Relaxed point defects in Ca2Ir2In (C2/c)

Each is one defect in a periodic cell, named by the atoms that it adds and removes. Nearby atoms may have rearranged, and its site needn't be the most stable one. Unless it was free, the lattice is the bulk crystal's, which may come from another functional.

One Ca vacancy (Ca23In12Ir24, net moment 2.7 μB), relaxed in r2SCAN:
59
Lattice="-10.2051 0 -0.0054 7.0531 8.5014 -7.7434 7.0531 -8.5014 -7.7434" pbc="T T T"
In 8.466 0.653 -13.547
Ca 6.745 -1.952 -12.776
Ca 1.768 0.799 -12.821
Ir 1.485 -1.929 -11.732
Ir 1.538 3.663 -11.73
Ir 4.377 -3.682 -11.562
Ir 6.59 0.896 -11.636
Ir 9.472 -0.876 -11.545
Ir 4.395 1.977 -11.506
Ca 9.22 -3.64 -10.52
Ca 4.143 -0.807 -10.483
Ca 9.267 1.992 -10.505
Ca 4.183 4.837 -10.498
In 7.496 -6.325 -9.658
In 2.424 -3.499 -9.718
In 7.537 -0.656 -9.658
In 2.466 2.161 -9.666
In 7.573 4.973 -9.728
Ca 5.81 -3.62 -8.897
Ca 0.724 -0.816 -8.893
Ca 5.853 2.022 -8.87
Ca 0.739 4.815 -8.896
Ca 0.548 -6.543 -8.789
Ir 5.479 -6.494 -7.875
Ir 0.501 -3.684 -7.852
Ir 5.569 -0.87 -7.813
Ir 0.514 1.948 -7.828
Ir 5.632 4.832 -7.844
Ir 0.55 7.566 -7.836
Ir 3.322 -7.637 -7.687
Ir -1.73 -4.68 -7.746
Ir 3.368 -1.966 -7.68
Ir 3.444 3.718 -7.657
Ir -1.641 6.466 -7.722
Ir -1.692 0.881 -7.649
Ca 3.174 -4.85 -6.638
Ca -1.944 -1.99 -6.618
Ca 3.172 0.818 -6.603
Ca -1.901 3.665 -6.63
Ca 3.169 6.478 -6.624
In -3.568 -5.122 -5.87
In 1.457 -2.185 -5.804
In -3.65 0.672 -5.802
In 1.471 3.503 -5.818
In -3.603 6.361 -5.84
Ca -0.271 -4.899 -5.075
Ca -5.33 -2.033 -5.023
Ca -0.251 0.832 -4.99
Ca -5.343 3.669 -5.02
Ir -0.469 -1.963 -3.958
Ir -5.61 0.888 -3.958
Ir -0.477 3.729 -3.97
Ir 2.48 -3.758 -3.834
Ir -2.664 -0.877 -3.794
Ir 2.394 1.962 -3.768
Ca 2.207 -0.851 -2.77
Ca -2.96 2.034 -2.755
In -4.621 -0.678 -1.977
Ca -1.161 -0.77 -1.119
